Relaxed surfaces of CuRhDy2 (Fm-3m)

Miller indices refer to the conventional cell with roughly a = 6.8 Å. A slab's termination, or an adsorbate's site, needn't be the most stable one. Unless it was free, the lattice is the bulk crystal's, which may come from another functional.

A (110) slab (6 Cu, 12 Dy and 6 Rh atoms), relaxed in r2SCAN:
24
Lattice="4.8333 0 0 0 6.8353 0 0 0 27.4232" pbc="T T F"
Dy 2.417 1.73 7.599
Dy 2.417 5.105 7.599
Cu 0 0 7.876
Rh 0 3.418 8.002
Rh 2.417 0 9.854
Cu 2.417 3.418 9.912
Dy 0 1.707 10.123
Dy 0 5.129 10.123
Dy 2.417 1.703 12.466
Dy 2.417 5.132 12.466
Cu 0 0 12.62
Rh 0 3.418 12.605
Rh 2.417 0 14.818
Cu 2.417 3.418 14.803
Dy 0 1.714 14.957
Dy 0 5.121 14.957
Dy 2.417 1.711 17.3
Dy 2.417 5.124 17.3
Cu 0 0 17.511
Rh 0 3.418 17.569
Rh 2.417 0 19.421
Cu 2.417 3.418 19.548
Dy 0 1.688 19.824
Dy 0 5.148 19.824

A (111) slab (8 Cu, 16 Dy and 8 Rh atoms), relaxed in r2SCAN:
32
Lattice="4.8333 0 0 0 8.3715 0 0 0 31.1255" pbc="T T F"
Cu 0 0.035 8.071
Dy 0 2.848 8.635
Dy 2.417 6.929 8.603
Rh 2.417 1.4 9.687
Rh 0 5.59 9.769
Dy 2.417 4.185 10.647
Dy 0 0.013 10.688
Cu 0 2.817 11.495
Cu 2.417 6.962 11.489
Dy 2.417 1.409 12.582
Dy 0 5.582 12.625
Rh 0 0.016 13.625
Rh 2.417 4.185 13.588
Dy 0 2.791 14.573
Dy 2.417 6.981 14.564
Cu 2.417 1.393 15.536
Cu 0 5.583 15.589
Dy 2.417 4.185 16.552
Dy 0 8.367 16.562
Rh 0 2.791 17.538
Rh 2.417 6.96 17.501
Dy 2.417 1.394 18.501
Dy 0 5.567 18.544
Cu 0 0.014 19.637
Cu 2.417 4.16 19.63
Dy 2.417 6.963 20.438
Dy 0 2.792 20.478
Rh 2.417 1.386 21.357
Rh 0 5.576 21.438
Dy 0 0.047 22.522
Dy 2.417 4.129 22.49
Cu 2.417 6.942 23.055

A (331) slab (14 Cu, 28 Dy and 14 Rh atoms), relaxed in r2SCAN:
56
Lattice="9.6666 0 0 2.4166 10.5339 0 0 0 26.3169" pbc="T T F"
Cu 2.418 10.093 7.919
Dy 5.042 9.175 8.182
Dy 9.456 9.187 8.184
Dy 4.828 5.699 8.68
Dy 9.67 5.712 8.678
Rh 2.419 7.505 8.739
Rh 7.247 7.436 8.799
Cu 2.416 3.933 9.346
Dy 9.668 2.124 9.395
Cu 7.25 3.931 9.368
Dy 4.832 2.115 9.464
Rh 2.442 0.542 10.219
Rh 7.226 0.548 10.213
Cu 4.831 7.76 10.635
Cu 9.67 7.78 10.631
Dy 2.418 9.454 10.566
Dy 7.249 9.437 10.674
Dy 2.413 6.098 11.112
Rh 4.834 4.364 11.246
Rh 9.665 4.366 11.234
Dy 7.254 6.064 11.171
Dy 2.411 2.81 11.928
Dy 7.255 2.794 11.943
Cu 4.826 1.276 12.221
Cu 9.672 1.256 12.193
Dy 9.669 10.048 12.907
Dy 4.83 10.051 12.907
Rh 2.417 8.317 13.116
Rh 7.249 8.316 13.201
Dy 4.836 6.581 13.41
Dy 9.664 6.585 13.41
Cu 2.424 4.823 14.096
Cu 7.244 4.843 14.124
Dy 4.839 3.288 14.389
Dy 9.661 3.304 14.374
Dy 9.663 0.035 15.146
Rh 2.416 1.735 15.071
Rh 7.252 1.733 15.083
Dy 4.837 0 15.205
Dy 2.418 7.196 15.642
Cu 4.836 8.872 15.682
Cu 9.664 8.853 15.685
Dy 7.248 7.179 15.75
Rh 4.808 5.556 16.098
Rh 9.691 5.551 16.104
Cu 9.666 2.168 16.949
Dy 2.418 3.983 16.853
Dy 7.249 3.975 16.922
Cu 4.834 2.166 16.971
Rh 2.419 9.196 17.518
Dy 2.422 0.4 17.637
Dy 7.246 0.387 17.639
Rh 7.247 9.127 17.577
Dy 9.877 7.445 18.133
Dy 4.624 7.457 18.135
Cu 7.249 6.539 18.397

A (211) slab (8 Cu, 16 Dy and 8 Rh atoms), relaxed in r2SCAN:
32
Lattice="4.8333 0 0 0 11.8391 0 0 0 25.1068" pbc="T T F"
Dy 0 2.783 7.673
Dy 0 8.558 7.717
Cu 0 11.644 7.878
Rh 0 5.685 8.076
Dy 2.417 5.027 8.987
Dy 2.417 10.912 8.971
Rh 2.417 2.059 9.177
Cu 2.417 8.043 9.193
Cu 0 3.855 10.274
Rh 0 9.765 10.291
Dy 0 0.964 10.488
Dy 0 6.846 10.576
Dy 2.417 3.02 11.816
Dy 2.417 8.921 11.843
Cu 2.417 11.83 11.757
Rh 2.417 5.952 11.889
Rh 0 1.941 13.217
Dy 0 4.872 13.291
Cu 0 7.902 13.35
Dy 0 10.811 13.264
Dy 2.417 1.047 14.531
Dy 2.417 6.928 14.619
Cu 2.417 4.038 14.832
Rh 2.417 9.967 14.816
Rh 0 5.833 15.929
Cu 0 11.688 15.914
Dy 0 2.866 16.12
Dy 0 8.82 16.136
Rh 2.417 2.208 17.031
Cu 2.417 8.088 17.229
Dy 2.417 5.11 17.433
Dy 2.417 11.173 17.389
